Relaxed structures: amorphous In66Ga24Sn10 oxide

A learned potential made each cell by melting and quenching, and DFT then relaxed it at 0 K.

A cell of the glass, with its volume free (Ga10In26O62Sn4), relaxed in r2SCAN+rVV10:
102
Lattice="10.8426 0 0 0 10.8426 0 0 0 10.8426" pbc="T T T"
In 6.656 0.95 0.209
Ga 3.878 5.582 0.201
In 1.835 3.261 0.389
In 7.477 4.859 0.465
In 10.833 6.078 0.576
In 3.167 0.247 0.844
In 9.985 1.357 0.837
Ga 8.602 9.045 0.792
O 7.004 2.89 1.201
O 4.856 8.335 1.245
O 10.156 10.072 1.169
O 5.591 5.408 1.279
Ga 2.939 8.135 1.421
O 4.901 1.065 1.471
O 1.424 1.385 1.512
O 0.425 4.276 1.463
O 0.927 7.807 1.466
O 8.956 5.818 1.573
In 5.023 3.235 1.844
O 3.17 6.308 1.798
O 7.64 0.477 2.207
O 7.719 8.331 2.243
O 9.451 2.631 2.375
O 3.05 3.517 2.461
O 2.57 9.622 2.58
In 5.384 6.975 2.846
Ga 7.703 2.216 2.965
Ga 10.575 3.988 3.149
Ga 8.536 6.802 3.11
In 0.438 9.125 3.144
Ga 1.573 1.445 3.37
Ga 2.813 5.142 3.355
In 6.713 10.037 3.498
O 6.178 3.281 3.66
O 0.203 0.224 3.756
O 1.069 5.43 3.774
O 5.031 8.891 3.796
O 7.009 6.183 3.923
O 9.868 7.795 4.101
O 9.363 5.005 4.213
O 3.15 0.953 4.265
O 0.669 2.778 4.341
O 3.996 6.257 4.258
Sn 3.409 9.775 4.51
O 8.405 2.14 4.781
O 6.089 0.739 4.877
In 4.762 2.322 5.049
O 1.684 8.918 5.098
O 7.48 8.919 5.076
O 3.404 3.916 5.235
In 7.532 4.528 5.155
In 10.813 6.116 5.326
In 10.163 1.224 5.408
Ga 9.081 8.628 5.839
Ga 7.269 1.554 6.241
In 1.78 3.172 6.222
In 4.167 5.641 6.244
O 4.398 9.606 6.254
O 9.948 10.168 6.278
O 6.4 3.243 6.396
O 0.946 1.383 6.715
O 5.976 6.517 6.714
In 6.223 8.574 6.69
O 0.493 4.746 6.796
O 10.321 7.506 6.769
O 3.939 1.763 7.093
In 0.868 9.238 7.069
O 8.484 5.109 7.177
O 8.932 1.727 7.346
O 2.675 6.607 7.285
O 6.72 0.108 7.377
O 8.148 8.604 7.713
Sn 4.647 0.03 7.836
O 4.638 4.516 8.084
O 2.553 10.176 8.097
In 6.599 5.037 8.161
O 2.146 3.547 8.346
Sn 1.385 5.532 8.467
In 8.57 10.645 8.49
In 9.349 3.384 8.635
In 9.059 6.893 8.566
O 5.139 9.052 8.639
In 1.146 1.115 8.721
In 3.186 8.171 8.758
Sn 4.016 2.834 8.899
O 1.099 7.697 8.902
O 10.703 10.28 8.906
O 5.243 1.248 9.402
O 10.317 5.328 9.351
O 7.538 3.761 9.54
O 7.242 6.464 9.727
O 4.335 6.798 9.791
O 2.689 1.556 10.027
O 0.033 2.466 9.976
O 8.539 1.112 10.16
In 5.964 8.034 10.346
O 1.953 5.407 10.412
O 9.581 7.832 10.506
In 0.499 9.03 10.486
O 7.279 9.68 10.498
O 2.625 9.286 10.733
O 4.013 3.713 10.761

A cell of the glass, with its volume free (Ga9In27O62Sn4), relaxed in r2SCAN+rVV10:
102
Lattice="10.9143 0 0 0 10.9143 0 0 0 10.9143" pbc="T T T"
O 3.989 4.132 0.01
In 10.169 3.024 0.09
O 10.314 7.685 0.05
O 5.099 7.967 0.24
O 2.813 9.518 0.221
In 7.145 3.672 0.315
O 2.696 1.995 0.403
In 7.508 0.379 0.475
O 2.43 6.471 0.518
O 1.051 3.995 0.794
O 8.944 4.828 0.894
O 9.27 10.201 1.022
O 8.441 2.161 1.147
O 0.317 1.485 1.263
Sn 4.469 2.319 1.362
O 7.891 7.273 1.641
O 4.916 5.879 1.892
In 9.692 8.364 1.952
O 0.725 9.343 2.07
O 4.265 0.415 2.17
In 1.37 5.573 2.17
Ga 1.56 2.555 2.269
O 6.095 3.279 2.254
In 5.843 7.683 2.252
In 2.64 9.959 2.31
O 6.911 0.133 2.407
In 10.516 0.138 2.697
O 3.349 3.145 2.78
In 8.516 5.493 2.873
O 10.454 6.555 3
In 7.744 2.002 3.186
O 3.914 8.72 3.342
O 1.646 0.815 3.416
O 0.794 3.838 3.429
In 4.821 4.639 3.587
Sn 5.43 10.619 3.717
O 6.656 6.024 3.839
O 8.695 3.739 3.935
O 2.689 5.728 3.855
O 6.457 8.836 3.916
O 9.585 9.138 3.953
O 9.349 0.979 4.143
O 6.399 1.229 4.624
Ga 10.314 7.534 4.644
In 2.972 7.546 4.949
Ga 1.649 4.457 5.012
O 3.961 0.047 5.113
Ga 2.402 1.096 5.068
Sn 6.748 7.349 5.354
O 0.978 7.984 5.363
O 5.067 3.888 5.503
O 8.791 6.894 5.487
In 8.723 10.399 5.48
Ga 9.578 3.624 5.554
O 2.311 2.811 5.763
O 10.83 4.998 5.767
O 4.798 6.999 5.775
In 6.357 2.343 6.332
O 7.256 9.071 6.441
O 2.378 5.427 6.527
O 10.458 2.326 6.586
O 1.818 0.297 6.744
O 8.084 3.566 6.686
O 7.907 0.765 6.914
O 3.066 8.566 6.896
O 9.89 9.417 7.055
In 1.023 9.141 7.21
In 3.846 10.471 7.233
In 4.011 4.409 7.272
O 6.7 6.61 7.353
In 8.727 7.681 7.513
O 5.423 0.875 7.612
Ga 4.719 7.405 7.623
In 1.323 2.298 7.654
In 0.504 5.606 7.711
In 9.159 1.862 8.162
O 5.72 3.444 8.162
In 7.4 4.788 8.242
In 6.929 10.232 8.304
O 5.074 9.014 8.432
O 9.258 5.918 8.546
O 0.877 7.427 8.457
O 3.185 2.849 8.609
O 4.09 6.11 8.781
O 0.981 4.098 8.995
Ga 4.763 1.875 9.078
O 3.564 0.255 9.29
O 0.174 1.635 9.383
O 8.107 8.448 9.365
O 0.787 9.788 9.39
O 8.494 0.338 9.466
O 8.536 3.321 9.543
In 9.731 9.648 9.923
Ga 4.511 9.558 10.242
Ga 2.312 3.689 10.266
O 6.593 5.482 10.259
O 6.081 10.443 10.265
In 1.697 0.447 10.378
In 1.425 7.94 10.411
In 8.495 6.59 10.549
O 5.735 2.083 10.7
Sn 4.499 6.055 10.826

A cell of the glass, with its volume free (Ga10In26O62Sn4), relaxed in r2SCAN+rVV10:
102
Lattice="10.9596 0 0 0 10.9596 0 0 0 10.9596" pbc="T T T"
O 0.765 9.188 0.02
In 6.117 0.505 0.08
In 5.622 7.945 0.128
In 8.779 9.653 0.228
O 7.718 7.679 0.307
In 0.39 4.816 0.448
O 9.784 0.451 0.732
O 3.281 8.148 0.686
O 6.825 2.525 0.751
O 2.237 5.572 0.777
O 4.254 3.229 0.907
O 10.209 3.138 0.965
In 8.374 3.824 1.01
O 7.185 5.275 1.841
O 7.335 10.202 1.812
Ga 0.533 9.054 1.879
O 5.143 0.821 2.035
In 8.648 6.828 2.001
O 9.648 8.743 2.043
In 3.392 4.557 2.192
O 5.401 8.315 2.187
O 10.395 5.771 2.259
Ga 6.158 2.328 2.496
Ga 3.525 7.976 2.539
In 9.896 0.942 2.708
Ga 5.516 10.094 2.674
O 0.734 10.677 2.745
O 1.586 7.864 2.915
O 5.18 3.648 3.45
O 4.143 6.27 3.361
Ga 8.066 9.365 3.367
O 7.754 2.092 3.514
O 1.806 4.761 3.487
O 3.783 9.649 3.599
In 6.221 5.61 3.659
O 7.6 7.578 3.668
O 2.622 1.969 3.832
O 10.422 2.556 3.799
Sn 0.564 6.32 3.903
In 2.209 10.901 4.128
O 6.464 10.265 4.335
O 9.176 10.564 4.254
O 8.053 4.977 4.497
Ga 9.155 3.564 4.674
In 1.206 3.218 4.781
O 10.166 7.481 4.848
In 4.292 2.44 4.985
O 10.699 4.744 5.278
In 7.64 0.885 5.399
In 3.692 6.095 5.496
In 8.252 6.716 5.622
In 4.942 9.721 5.636
O 1.675 6.636 5.669
O 5.927 6.158 5.756
O 3.577 0.483 5.942
O 3.155 3.965 5.91
O 1.207 10.064 5.926
In 10.123 9.349 5.966
O 5.949 2.012 6.105
O 3.902 8.116 6.085
O 8.764 2.651 6.276
O 0.666 1.91 6.369
O 8.2 8.588 6.375
O 8.985 0.047 6.917
In 0.121 5.873 7.068
In 2.178 8.359 7.121
O 6.042 10.444 7.227
Sn 1.864 0.588 7.33
Ga 10.036 1.517 7.398
O 8.974 5.745 7.503
O 0.141 7.988 7.584
O 3.871 5.959 7.702
Ga 5.729 6.092 7.666
In 4.994 1.143 7.78
Ga 2.935 4.101 7.778
In 8.174 3.825 8.02
O 3.024 2.081 8.104
O 6.181 4.325 8.124
In 7.656 9.498 8.146
O 1.412 4.97 8.346
O 2.923 10.126 8.285
O 0.289 0.496 8.587
O 6.646 7.432 8.587
O 9.525 2.532 8.869
O 2.157 7.848 9.233
O 9.334 8.669 9.372
O 3.72 4.075 9.468
In 8.437 6.654 9.505
Ga 0.179 8.019 9.56
O 5.156 1.823 9.714
O 7.583 10.723 9.826
In 3.053 6.089 9.903
O 7.888 4.668 10.1
O 10.483 6.35 10.2
In 5.735 4.09 10.299
Sn 2.831 9.614 10.326
In 10.808 1.635 10.361
Sn 3.18 2.319 10.385
O 4.917 9.802 10.38
O 1.347 3.043 10.517
O 5.024 6.049 10.649
O 2.466 0.535 10.874
